Relaxed structures: Pm-3n Cr3Si(100) on I4/m Ti4O5(001)

2 cells of Cr3Si(100) on 1 of Ti4O5(001), with [01-1] along [100]; the film is strained by +4.3% and +4.3% in the plane and −2.1% along its normal. The learned potential PET-MAD placed the film on the substrate, for up to three pairs of terminations. DFT then relaxed up to 6 Å on each side of the interface, with the rest of the substrate held and the rest of the film rigid, and the same atoms of each slab alone.

The interface (36 Cr, 30 O, 12 Si and 24 Ti atoms), relaxed in r2SCAN+rVV10:
102
Lattice="6.5905 0 0 0 6.5905 0 0 0 38.4" pbc="T T F"
O 2.063 0.709 7.104
O 5.966 2.101 7.113
O 3.282 3.294 7.103
O 0.59 4.484 7.104
O 4.505 5.875 7.107
Ti 1.371 2.575 7.347
Ti 5.195 4.013 7.348
Ti 4.096 1.274 7.37
Ti 2.463 5.297 7.374
Ti 1.893 0.565 9.188
Ti 5.801 1.863 9.198
Ti 0.771 4.711 9.188
Ti 4.679 6.03 9.188
O 1.233 2.61 9.278
O 5.336 3.976 9.277
O 6.583 6.585 9.274
O 3.805 1.363 9.354
O 2.761 5.233 9.361
O 2.053 0.638 11.328
O 6.002 2.01 11.315
O 0.579 4.576 11.314
O 4.529 5.95 11.329
Ti 4.03 1.425 11.359
Ti 1.41 2.635 11.367
O 3.292 3.291 11.386
Ti 5.17 3.954 11.369
Ti 2.553 5.154 11.369
O 6.587 0 13.416
Ti 1.857 0.691 13.433
O 3.875 1.264 13.377
Ti 5.854 1.863 13.416
O 1.25 2.686 13.385
O 5.336 3.898 13.387
Ti 0.731 4.728 13.407
O 2.712 5.315 13.385
Ti 4.73 5.888 13.429
Ti 4.032 1.402 15.408
Ti 1.399 2.566 15.424
O 3.296 3.297 15.433
Ti 5.194 4.027 15.428
Ti 2.555 5.194 15.415
O 2.074 0.629 15.513
O 5.965 2.073 15.472
O 0.626 4.517 15.46
O 4.515 5.962 15.504
O 4.021 1.221 17.396
O 1.183 2.587 17.39
O 5.41 4.017 17.396
O 2.583 5.36 17.407
O 0.012 6.587 17.535
Ti 2.025 0.746 17.925
Ti 5.859 1.958 17.921
Ti 4.579 5.856 17.933
Ti 0.741 4.628 17.955
Cr 3.316 3.349 19.427
Cr 0.009 0.045 19.498
Si 1.644 1.716 20.326
Si 4.987 4.957 20.338
Cr 4.089 0.835 20.371
Cr 2.539 5.844 20.375
Cr 5.82 2.56 20.459
Cr 0.822 4.118 20.455
Cr 3.315 3.338 21.4
Cr 0.022 0.045 21.526
Cr 2.489 0.862 22.558
Si 4.941 1.692 22.592
Cr 0.845 2.509 22.602
Cr 5.78 4.161 22.603
Si 1.687 4.981 22.593
Cr 4.139 5.816 22.56
Cr 0.019 0.042 23.738
Cr 3.315 3.338 23.744
Cr 4.131 0.856 24.776
Si 1.668 1.689 24.777
Cr 5.795 2.525 24.779
Cr 0.835 4.152 24.776
Si 4.963 4.984 24.777
Cr 2.5 5.82 24.779
Cr 0.018 0.041 25.869
Cr 3.313 3.337 25.869
Si 4.963 1.691 26.944
Si 1.668 4.986 26.944
Cr 2.504 0.853 26.95
Cr 0.83 2.528 26.951
Cr 5.8 4.149 26.95
Cr 4.125 5.823 26.951
Cr 0.018 0.042 28.123
Cr 3.313 3.337 28.123
Cr 4.151 0.879 29.115
Si 1.667 1.692 29.105
Cr 5.773 2.502 29.116
Cr 0.856 4.175 29.115
Si 4.962 4.987 29.105
Cr 2.478 5.797 29.116
Cr 0.022 0.047 30.34
Cr 3.317 3.342 30.34
Cr 2.608 0.747 31.124
Cr 0.727 2.629 31.129
Cr 5.903 4.042 31.124
Cr 4.022 5.924 31.129
Si 4.962 1.692 31.349
Si 1.666 4.987 31.349

The strained slab of Pm-3n Cr3Si(100) alone (36 Cr and 12 Si atoms), relaxed in r2SCAN+rVV10:
48
Lattice="6.5905 0 0 0 6.5905 0 0 0 25.6" pbc="T T F"
Cr 0.453 0.206 6.869
Cr 3.761 3.489 6.869
Si 2.098 1.856 7.643
Si 5.394 5.151 7.643
Cr 4.55 1.012 7.849
Cr 6.237 2.699 7.848
Cr 1.253 4.305 7.848
Cr 2.943 5.996 7.848
Cr 0.452 0.206 8.817
Cr 3.746 3.503 8.817
Cr 2.916 1.039 9.931
Cr 1.283 2.671 9.931
Cr 6.211 4.334 9.931
Cr 4.578 5.967 9.931
Si 5.394 1.856 9.971
Si 2.099 5.151 9.97
Cr 0.451 0.206 11.121
Cr 3.745 3.502 11.121
Cr 4.562 1.02 12.137
Si 2.099 1.853 12.138
Cr 6.226 2.689 12.14
Cr 1.266 4.316 12.137
Si 5.394 5.148 12.138
Cr 2.931 5.984 12.14
Cr 0.449 0.206 13.23
Cr 3.745 3.501 13.23
Cr 2.935 1.018 14.311
Si 5.394 1.855 14.305
Cr 1.261 2.692 14.312
Cr 6.231 4.313 14.311
Si 2.099 5.15 14.305
Cr 4.556 5.987 14.312
Cr 0.449 0.206 15.484
Cr 3.744 3.502 15.484
Cr 4.582 1.044 16.476
Si 2.098 1.856 16.466
Cr 6.204 2.666 16.477
Cr 1.287 4.339 16.476
Si 5.393 5.151 16.466
Cr 2.909 5.961 16.477
Cr 0.453 0.211 17.701
Cr 3.748 3.506 17.701
Cr 3.039 0.911 18.485
Cr 1.158 2.793 18.49
Cr 6.334 4.206 18.485
Cr 4.454 6.088 18.49
Si 5.393 1.856 18.709
Si 2.097 5.151 18.709

The interface (36 Cr, 30 O, 12 Si and 24 Ti atoms), relaxed in r2SCAN+rVV10:
102
Lattice="6.5905 0 0 0 6.5905 0 0 0 38.4" pbc="T T F"
O 2.063 0.709 6.979
O 5.966 2.101 6.988
O 3.282 3.294 6.977
O 0.59 4.484 6.978
O 4.505 5.875 6.981
Ti 4.096 1.274 7.244
Ti 1.371 2.575 7.222
Ti 5.195 4.013 7.223
Ti 2.463 5.297 7.248
Ti 1.893 0.565 9.063
Ti 5.801 1.863 9.072
Ti 0.771 4.711 9.062
Ti 4.679 6.03 9.063
O 6.583 6.585 9.149
O 3.805 1.363 9.228
O 1.233 2.61 9.153
O 5.336 3.976 9.152
O 2.761 5.233 9.235
O 2.053 0.638 11.203
Ti 4.03 1.425 11.233
O 6.002 2.01 11.19
Ti 1.41 2.635 11.242
Ti 5.17 3.954 11.243
O 0.579 4.576 11.189
Ti 2.553 5.154 11.244
O 4.529 5.95 11.203
O 3.292 3.291 11.261
O 3.886 1.255 13.239
O 2.699 5.327 13.245
Ti 1.843 0.707 13.298
Ti 5.873 1.871 13.31
O 1.266 2.695 13.273
O 5.318 3.889 13.275
Ti 0.711 4.713 13.305
Ti 4.741 5.878 13.297
O 6.587 6.588 13.292
O 2.078 0.629 15.324
Ti 4.032 1.414 15.264
Ti 1.381 2.567 15.302
O 3.292 3.29 15.32
Ti 5.202 4.013 15.304
Ti 2.556 5.169 15.267
O 4.509 5.953 15.324
O 5.973 2.058 15.411
O 0.616 4.523 15.407
O 3.998 1.198 17.206
O 2.589 5.385 17.207
O 1.151 2.593 17.416
O 5.436 3.99 17.415
O 6.589 6.587 17.481
Ti 1.998 0.703 17.705
Ti 4.591 5.881 17.705
Ti 5.808 1.974 17.83
Ti 0.779 4.608 17.831
Cr 0.925 2.448 19.628
Cr 5.662 4.134 19.628
Si 6.589 6.587 19.698
Si 3.293 3.291 19.758
Cr 2.499 0.864 19.935
Cr 4.088 5.718 19.935
Cr 4.94 1.623 20.587
Cr 1.646 4.959 20.587
Si 6.589 3.291 21.766
Cr 0.817 0.839 21.89
Cr 2.437 2.476 21.909
Cr 4.15 4.106 21.909
Cr 5.77 5.743 21.89
Si 3.293 6.586 21.989
Cr 4.97 1.669 22.842
Cr 1.617 4.913 22.842
Cr 0.804 2.477 24.046
Cr 5.783 4.106 24.045
Cr 2.455 0.835 24.074
Si 3.294 3.292 24.068
Cr 4.133 5.748 24.074
Si 6.589 6.587 24.064
Cr 4.939 1.642 25.155
Cr 1.644 4.937 25.155
Cr 0.831 0.832 26.249
Cr 2.462 2.459 26.246
Si 6.589 3.291 26.248
Cr 4.127 4.128 26.249
Cr 5.757 5.754 26.246
Si 3.294 6.587 26.248
Cr 4.943 1.641 27.25
Cr 1.647 4.936 27.25
Cr 2.462 0.83 28.439
Cr 0.834 2.458 28.434
Si 3.297 3.291 28.387
Cr 5.757 4.125 28.439
Cr 4.129 5.754 28.434
Si 0.002 6.587 28.387
Cr 4.945 1.641 29.573
Cr 1.65 4.936 29.573
Cr 0.733 0.724 30.594
Cr 2.568 2.56 30.592
Cr 4.028 4.019 30.594
Cr 5.863 5.856 30.592
Si 0.005 3.288 30.665
Si 3.3 6.584 30.665
Cr 4.943 1.644 31.499
Cr 1.647 4.939 31.499

The strained slab of Pm-3n Cr3Si(100) alone (36 Cr and 12 Si atoms), relaxed in r2SCAN+rVV10:
48
Lattice="6.5905 0 0 0 6.5905 0 0 0 25.6" pbc="T T F"
Si 3.3 3.28 6.879
Si 0.005 6.575 6.879
Cr 2.352 0.933 7.074
Cr 0.953 2.331 7.074
Cr 5.647 4.228 7.074
Cr 4.248 5.626 7.074
Cr 4.947 1.632 7.849
Cr 1.652 4.927 7.849
Cr 0.821 0.801 9.121
Cr 2.483 2.463 9.122
Si 0.005 3.279 9.091
Cr 4.116 4.096 9.121
Cr 5.779 5.758 9.122
Si 3.3 6.574 9.091
Cr 4.947 1.632 10.07
Cr 1.652 4.927 10.07
Cr 2.48 0.804 11.28
Cr 0.825 2.459 11.28
Si 3.3 3.28 11.281
Cr 5.775 4.1 11.28
Cr 4.12 5.755 11.28
Si 0.005 6.575 11.281
Cr 4.946 1.63 12.373
Cr 1.651 4.926 12.373
Cr 0.838 0.821 13.468
Cr 2.468 2.447 13.465
Si 0.005 3.28 13.466
Cr 4.133 4.116 13.468
Cr 5.763 5.742 13.465
Si 3.3 6.575 13.466
Cr 4.949 1.629 14.469
Cr 1.654 4.925 14.469
Si 3.304 3.28 15.606
Si 0.008 6.575 15.606
Cr 2.469 0.818 15.657
Cr 0.84 2.447 15.652
Cr 5.764 4.114 15.657
Cr 4.135 5.742 15.652
Cr 4.952 1.629 16.792
Cr 1.656 4.924 16.792
Cr 0.739 0.712 17.813
Cr 2.574 2.549 17.811
Cr 4.034 4.007 17.813
Cr 5.869 5.844 17.811
Si 0.011 3.277 17.884
Si 3.307 6.572 17.884
Cr 4.949 1.632 18.717
Cr 1.654 4.928 18.717
